Relaxed surfaces of Sc4Se3S (Cmmm)

Miller indices refer to the conventional cell with roughly a = 7.7 Å, b = 10.9 Å, c = 3.8 Å. A slab's termination, or an adsorbate's site, needn't be the most stable one. Unless it was free, the lattice is the bulk crystal's, which may come from another functional.

A (010) slab (3 S, 12 Sc and 9 Se atoms), relaxed in r2SCAN with the first 8 atoms held:
24
Lattice="3.8066 0 0 0 7.6681 0 0 0 28.5816" pbc="T T F"
Sc 1.903 3.834 12.857
Se 0 1.917 13.022
Se 0 5.751 13.022
Sc 1.903 0 13.187
S 1.903 0 15.725
Sc 0 1.726 15.725
Se 1.903 3.834 15.725
Sc 0 5.942 15.725
Se 0 1.909 7.403
Se 0 5.76 7.403
Sc 1.903 0 7.855
Sc 1.903 3.834 7.912
Sc 0 2.093 10.226
Sc 0 5.575 10.226
Se 1.903 0 10.429
S 1.903 3.834 10.363
Sc 1.903 0 18.34
Se 0 1.921 18.374
Se 0 5.747 18.374
Sc 1.903 3.834 18.64
Sc 0 2.081 20.953
Sc 0 5.587 20.953
Se 1.903 0 21.254
S 1.903 3.834 21.299

A (201) slab (4 S, 16 Sc and 12 Se atoms), relaxed in r2SCAN:
32
Lattice="7.6434 0 0 -0.0054 7.6434 0 0 0 23.2733" pbc="T T F"
Se 6.665 2.852 7.294
Se 2.847 6.667 7.294
S 2.856 2.858 7.424
Se 6.661 6.666 7.474
Sc 4.67 1.022 7.784
Sc 1.019 4.671 7.784
Sc 4.676 4.68 7.777
Sc 1.015 1.015 7.853
Sc 2.763 2.764 10.05
Sc 6.782 2.761 10.073
Sc 2.757 6.784 10.073
Sc 6.775 6.78 10.301
S 0.949 0.95 10.36
Se 4.767 0.953 10.401
Se 0.949 4.768 10.401
Se 4.767 4.77 10.368
Se 2.871 2.873 12.905
Se 6.689 2.876 12.873
Se 2.871 6.691 12.873
S 6.689 6.693 12.913
Sc 0.863 0.863 12.972
Sc 4.881 0.86 13.2
Sc 0.856 4.882 13.2
Sc 4.875 4.879 13.223
Sc 6.623 6.628 15.42
Sc 2.962 2.964 15.497
Sc 6.619 2.973 15.49
Sc 2.968 6.621 15.49
Se 0.977 0.978 15.799
S 4.782 4.786 15.849
Se 4.791 0.976 15.98
Se 0.973 4.792 15.98
